Relaxed structures: P4/nmm LaOBr(001) on Fm-3m PbS(100)

1 cell of LaOBr(001) on 1 of PbS(100), with [010] along [011]; the film is strained by +1.5% and +1.5% in the plane and −2.0% along its normal. The learned potential PET-MAD placed the film on the substrate, for up to three pairs of terminations. DFT then relaxed up to 6 Å on each side of the interface, with the rest of the substrate held and the rest of the film rigid, and the same atoms of each slab alone.

The interface (6 Br, 6 La, 6 O, 8 Pb and 8 S atoms), relaxed in r2SCAN+rVV10:
34
Lattice="4.2033 0 0 0 4.2033 0 0 0 57.6" pbc="T T F"
S 0.006 0.008 6.944
Pb 2.106 2.104 6.897
S 2.107 2.099 9.675
Pb 0.003 4.201 9.719
S 0 0 12.828
Pb 2.102 2.102 12.828
Pb 0 0 15.8
S 2.102 2.102 15.8
S 0 0 18.772
Pb 2.102 2.102 18.772
Pb 0 0 21.744
S 2.102 2.102 21.744
S 4.202 0 24.766
Pb 2.1 2.102 24.793
Pb 0.002 4.201 27.573
S 2.108 2.102 27.664
Br 0.015 4.202 30.846
La 2.117 2.1 32.329
O 0.015 2.1 33.496
O 2.117 4.202 33.496
La 0.015 4.202 34.661
Br 2.117 2.1 36.13
Br 0.015 4.202 38.104
La 2.117 2.1 39.577
O 0.016 2.101 40.743
O 2.117 4.201 40.744
La 0.015 4.202 41.911
Br 2.117 2.1 43.384
Br 0.015 4.202 45.357
La 2.116 2.101 46.828
O 2.121 0 48.001
O 0.02 2.102 48.001
La 0.015 0 49.168
Br 2.115 2.103 50.736

The strained slab of P4/nmm LaOBr(001) alone (6 Br, 6 La and 6 O atoms), relaxed in r2SCAN+rVV10:
18
Lattice="4.2033 0 0 0 4.2033 0 0 0 33.6" pbc="T T F"
Br 0.013 4.199 6.819
La 2.113 2.096 8.385
O 0.013 2.097 9.548
O 2.115 4.199 9.548
La 0.012 4.199 10.713
Br 2.115 2.097 12.188
Br 0.013 4.2 14.161
La 2.115 2.097 15.634
O 0.013 2.098 16.801
O 2.114 4.198 16.802
La 0.013 4.199 17.969
Br 2.115 2.097 19.441
Br 0.013 4.2 21.415
La 2.114 2.099 22.886
O 0.018 2.099 24.058
O 2.118 4.201 24.059
La 0.013 4.2 25.225
Br 2.112 2.101 26.794
